Crystal record: AuMg4As3 (P-6m2)

This crystal was built from CuZn4As3 (P-6m2; itself a randomly generated crystal) by replacing Zn by Cd, then replacing Cd by Mg, then replacing Cu by Au.

GPAW relaxed the cell in PBEsol, with GPAW's PBE PAW data sets, plane waves to 550 eV, Gaussian smearing of 0.1 eV. A copy was also relaxed with the machine-learned potential PET-OMAD-S.

Computing times, on virtual CPUs of a shared server
Method | k-points | One run
PBEsol (GPAW) | 10×10×4 | 2.7 min on 2 CPUs
r2SCAN (VASP) | 10×10×4 | not given
PET-OMAD-S | n/a | under 1 s on 1 CPU
One run is the wall time to compute the 8-atom cell from scratch, at fixed geometry with those k-points, plus any analysis of its bands, orbitals and charges, which differs between methods.

A machine-learned potential finds that this structure, once disturbed, distorts and gains at least 189 meV per atom. The density of states is a broadened average over interpolated bands, and can be 20% or more from the value at the Fermi level itself.

Formation energy (eV/atom): PBEsol gives −0.266, PET-OMAD-S gives −0.250
Volume per atom (Å³): PBEsol gives 21.47, PET-OMAD-S gives 21.61
Density of states at E_F (states/eV per atom): PBEsol gives 0.30

It has no band gap in PBEsol. Local-orbital revPBE in the program SIESTA disagrees on the volume per atom, giving 23.22 Å³.

At 0 K, PET-OMAD-S finds it unstable, with imaginary vibration at the zone centre (down to 66i cm⁻¹).

{"space_group": "P-6m2 (No. 187)", "abc_angstrom": [4.713, 4.713, 8.93], "angles": [90, 90, 120], "sites": [["Au", "1f", 0.6667, 0.3333, 0.5], ["Mg", "1a", 0, 0, 0], ["Mg", "2h", 0.3333, 0.6667, 0.2009], ["Mg", "1b", 0, 0, 0.5], ["As", "2i", 0.6667, 0.3333, 0.1435], ["As", "1d", 0.3333, 0.6667, 0.5]]}